Relaxed structures from a DFT study of the aqueous cleavage of the Si-O bond of Si(CH3)2F-OSiH3 (a cluster model of a low-k organosilicate) by HF2⁻; 3 further explicit waters

They can include metastable forms and fragments. Learned potentials proposed many of the starting structures.

The reactants' complex (2 C, 3 F, 16 H, 4 O and 2 Si atoms, charge -1, singlet), relaxed in B3LYP-D4 in a continuum of water:
27
pbc="F F F"
C -0.457 1.867 -1.079
Si -0.257 0.113 -1.592
C -0.876 -0.335 -3.268
F 1.354 -0.221 -1.578
O -0.896 -0.875 -0.436
Si -1.282 -2.468 -0.173
F 0.232 2.565 2.539
F 2.369 2.223 1.811
O -1.194 0.321 2.236
O 2.728 -0.29 0.985
O 0.907 -1.511 2.736
H 0.006 2.048 -0.097
H 0.014 2.536 -1.817
H -1.526 2.125 -1.012
H -0.394 0.289 -4.037
H -1.965 -0.175 -3.326
H -0.669 -1.393 -3.499
H -1.993 -2.544 1.121
H -2.16 -2.947 -1.267
H -0.048 -3.285 -0.134
H 1.3 2.4 2.175
H -1.178 0.1 1.288
H -0.697 1.17 2.313
H 2.614 0.651 1.265
H 2.362 -0.324 0.086
H 0.138 -0.905 2.651
H 1.566 -1.133 2.111

The products' complex (2 C, 3 F, 16 H, 4 O and 2 Si atoms, charge -1, singlet), relaxed in B3LYP-D4 in a continuum of water:
27
pbc="F F F"
C -2.054 0.072 -0.627
Si -0.939 0.964 -1.779
C 0.233 -0.009 -2.803
F -1.859 1.859 -2.782
O 1.413 -0.236 0.537
Si 2.698 0.758 0.287
F -0.004 -0.024 2.587
F -0.128 2.117 -0.959
O -1.267 -2.272 2.269
O -0.793 2.406 1.963
O 0.354 -2.769 0.002
H -2.733 0.773 -0.118
H -1.471 -0.469 0.131
H -2.659 -0.66 -1.187
H -0.332 -0.678 -3.472
H 0.862 0.653 -3.418
H 0.883 -0.625 -2.165
H 2.438 2.123 0.811
H 2.954 0.824 -1.171
H 3.923 0.237 0.953
H -0.253 -2.723 0.773
H -0.804 -1.406 2.451
H -1.072 -2.83 3.036
H 0.858 -0.138 1.385
H -0.556 2.474 1.026
H -0.517 1.487 2.217
H 0.824 -1.909 0.051

An intermediate (2 C, 3 F, 16 H, 4 O and 2 Si atoms, charge -1, singlet), relaxed in B3LYP-D4 in a continuum of water:
27
pbc="F F F"
C -0.501 -1.409 -2.308
Si 0.239 0.064 -1.415
C 2.02 0.613 -1.601
F -0.372 1.194 -2.628
O -0.72 0.87 -0.25
Si -1.935 1.964 -0.504
F 0.757 -1.043 -0.034
F -1.465 -0.497 3.487
O 0.052 0.967 2.352
O 2.394 -0.375 1.961
O -1.182 -2.362 1.365
H 0.007 -2.353 -2.061
H -0.487 -1.269 -3.399
H -1.558 -1.513 -2.006
H 2.693 -0.259 -1.653
H 2.32 1.195 -0.713
H 2.183 1.239 -2.49
H -2.973 1.441 -1.423
H -1.438 3.271 -0.996
H -2.556 2.182 0.828
H -0.204 0.917 1.394
H -0.802 0.151 3.011
H 0.95 0.547 2.378
H 1.903 -0.722 1.179
H 2.519 -1.141 2.542
H -0.494 -1.886 0.853
H -1.349 -1.784 2.133
